Relaxed structures: AlAs0.875Sb0.125/Al0.75Ga0.25As0.9375Sb0.0625 on GaAs(001)

Each layer is strained to the substrate's lattice, and an alloy is one quasirandom cell.

A superlattice of the two layers (Al43As44Ga5Sb4), relaxed in r2SCAN:
96
Lattice="7.9917 0 0 0 7.9917 0 0 0 34.6033" pbc="T T T"
Al 0.101 4.011 0.69
Al 3.895 4.001 0.662
Al 0.007 7.979 0.783
Al 3.99 7.986 0.759
As 2.008 4.004 2.208
Sb 5.984 4.007 2.196
As 2.007 7.982 2.208
As 5.986 7.982 2.202
Al 2.011 1.993 3.628
Al 5.982 1.904 3.711
Al 2.004 5.998 3.655
Al 5.989 6.088 3.74
As 0.021 1.983 5.065
As 3.977 1.983 5.115
As 0.021 6.007 5.117
As 3.976 6.008 5.132
Al 0.015 0.026 6.519
Al 0.002 3.969 6.501
Al 3.997 3.992 6.541
Al 3.982 0.004 6.56
As 1.979 0.025 7.954
As 6.014 0.023 7.954
As 1.98 3.97 7.954
As 6.015 3.97 7.953
Al 1.907 6.007 9.322
Al 6.094 5.992 9.341
Al 1.992 1.982 9.414
Al 6.001 1.997 9.431
As 0.014 1.98 10.859
As 3.982 1.968 10.853
As 0.018 6.017 10.857
Sb 3.988 6.008 10.865
Al 0.089 3.995 12.247
Al 0.005 0.007 12.335
Al 3.889 3.884 12.344
Al 3.996 0.096 12.43
As 1.975 0.021 13.815
As 6.02 0.026 13.819
As 1.962 3.976 13.823
Sb 6.014 3.981 13.822
Al 1.994 6 15.232
Al 1.967 1.993 15.273
Al 5.994 6.097 15.326
Al 6.022 1.905 15.37
As 3.97 1.974 16.711
As 0.023 6.016 16.712
As 3.969 6.019 16.698
As 0.026 1.977 16.769
Al 0.002 4.011 18.135
Ga 3.994 4.001 18.111
Al 0.026 7.977 18.182
Al 3.968 7.986 18.157
As 5.988 4.005 19.55
As 2.003 4.006 19.558
As 2.007 7.981 19.612
As 5.983 7.981 19.56
Al 2.012 2.012 20.985
Al 5.978 2.001 20.967
Al 2.005 5.979 21.016
Al 5.985 5.989 20.995
As 3.999 1.999 22.42
As 7.987 1.995 22.363
As 4.001 5.993 22.438
As 7.985 5.989 22.42
Al 7.991 0.025 23.813
Ga 7.988 3.961 23.812
Al 3.995 0.006 23.855
Ga 3.997 3.992 23.859
As 1.978 0.026 25.257
As 6.012 0.023 25.255
As 1.975 3.972 25.259
As 6.015 3.976 25.258
Al 1.897 5.994 26.633
Al 6.096 5.994 26.633
Al 1.991 1.999 26.724
Ga 5.997 2.003 26.723
As 3.994 1.999 28.159
As 7.99 2.003 28.159
Sb 3.999 5.993 28.155
As 7.989 5.989 28.161
Al 7.979 0.006 29.58
Al 7.989 3.99 29.598
Al 4.011 0.1 29.68
Ga 3.997 3.912 29.681
As 1.972 0.022 31.018
As 6.021 0.02 31.072
As 1.972 3.976 31.068
As 6.019 3.976 31.077
Al 1.997 6.021 32.439
Al 1.972 1.972 32.481
Al 6.019 1.997 32.521
Al 5.995 5.995 32.481
As 0.021 1.975 33.946
As 3.976 1.971 33.894
As 0.021 6.019 33.892
As 3.975 6.019 33.881
